Relaxed structures: P4/mcc TaTe4(110) on Fm-3m NaCl(110)

1 cell of TaTe4(110) on 3 of NaCl(110), with [001] along [1-1-2]; the film is strained by +3.8% and −1.0% in the plane and −1.5% along its normal. The learned potential PET-MAD placed the film on the substrate, for up to three pairs of terminations. DFT then relaxed up to 6 Å on each side of the interface, with the rest of the substrate held and the rest of the film rigid, and the same atoms of each slab alone.

The interface (30 Cl, 30 Na, 6 Ta and 24 Te atoms), relaxed in r2SCAN+rVV10:
90
Lattice="3.9255 5.5514 0 -7.8509 5.5514 0 0 0 48" pbc="T T F"
Cl -5.883 5.551 7.348
Cl -1.958 5.551 7.348
Cl 1.968 5.551 7.348
Na -1.967 2.779 7.548
Na 1.958 2.779 7.548
Na -1.967 8.33 7.548
Na -7.845 5.554 9.266
Na -3.919 5.554 9.266
Na 0.006 5.554 9.266
Cl -3.927 2.776 9.361
Cl -0.001 2.776 9.361
Cl -3.927 8.328 9.361
Na -1.966 2.776 11.335
Na 1.959 2.776 11.335
Cl -5.887 5.551 11.287
Cl -1.962 5.551 11.287
Cl 1.964 5.551 11.287
Na -1.966 8.328 11.335
Na 0 0 13.269
Cl -3.925 2.776 13.269
Cl 0 2.776 13.269
Na -3.926 5.551 13.269
Na 0 5.551 13.269
Cl -3.926 8.327 13.269
Na -1.963 2.776 15.232
Na 1.963 2.776 15.232
Cl -5.888 5.551 15.232
Cl -1.963 5.551 15.232
Cl 1.963 5.551 15.232
Na -1.963 8.327 15.232
Na 0 0 17.195
Cl -3.925 2.776 17.195
Cl 0 2.776 17.195
Na -3.926 5.551 17.195
Na 0 5.551 17.195
Cl -3.926 8.327 17.195
Na -1.963 2.776 19.157
Na 1.963 2.776 19.157
Cl -5.888 5.551 19.157
Cl -1.963 5.551 19.157
Cl 1.963 5.551 19.157
Na -1.963 8.327 19.157
Cl -3.904 2.781 21.13
Cl -0.023 2.772 21.131
Na -3.923 5.566 21.109
Na -0.001 5.552 21.1
Cl -3.926 8.328 21.091
Na -3.93 11.091 21.108
Na 1.894 2.783 23.081
Cl -1.946 5.534 23.1
Cl -5.89 5.553 23.09
Cl 1.943 5.572 23.1
Na -1.897 8.323 23.08
Na -1.965 2.778 23.2
Cl -3.927 8.329 24.779
Na -0.013 0.025 24.94
Na -3.916 5.531 24.942
Na -0.001 5.555 24.984
Cl 0.011 2.809 25.131
Cl -0.017 8.3 25.131
Te -5.43 7.265 27.591
Te -2.439 9.408 27.595
Te 3.259 5.32 28.477
Te -3.281 5.804 28.484
Ta -5.901 5.564 29.801
Ta -3.939 8.339 29.755
Te 1.104 2.693 30.439
Te -1.131 8.434 30.442
Te -4.205 6.459 31.914
Te -3.678 10.222 31.91
Te -1.763 4.713 32.032
Te 1.728 6.412 32.03
Te 0.816 2.907 33.33
Te -0.851 8.217 33.331
Ta -1.98 2.785 34.165
Ta -0.016 5.562 34.16
Te -2.811 5.442 34.999
Te 2.783 5.68 35.002
Te -0.232 3.635 36.347
Te 0.207 7.481 36.348
Te -5.645 7.463 36.36
Te -2.226 9.21 36.364
Te 3.054 5.48 37.851
Te -3.079 5.648 37.854
Ta -5.898 5.567 38.517
Ta -3.935 8.342 38.515
Te 1.319 2.539 39.768
Te -1.344 8.587 39.778
Te -4.441 6.613 40.745
Te -3.436 10.067 40.74

The strained slab of P4/mcc TaTe4(110) alone (6 Ta and 24 Te atoms), relaxed in r2SCAN+rVV10:
30
Lattice="3.9255 5.5514 0 -7.8509 5.5514 0 0 0 26.88" pbc="T T F"
Te -5.38 7.271 6.82
Te -2.505 9.402 6.822
Te 3.267 5.322 7.787
Te -3.302 5.802 7.794
Ta -5.908 5.562 9.038
Ta -3.946 8.336 9.037
Te 1.099 2.692 9.698
Te -1.136 8.433 9.699
Te -4.226 6.456 11.197
Te -3.665 10.223 11.195
Te -1.776 4.716 11.302
Te 1.731 6.407 11.301
Te 0.811 2.906 12.597
Te -0.857 8.216 12.597
Ta -1.986 2.783 13.432
Ta -0.021 5.561 13.427
Te -2.817 5.441 14.265
Te 2.777 5.679 14.268
Te -0.238 3.634 15.613
Te -5.651 7.462 15.626
Te 0.202 7.479 15.614
Te -2.231 9.209 15.63
Te 3.048 5.479 17.118
Te -3.084 5.647 17.12
Ta -5.903 5.566 17.784
Ta -3.941 8.341 17.782
Te 1.314 2.538 19.035
Te -1.349 8.586 19.044
Te -4.446 6.612 20.012
Te -3.442 10.066 20.007
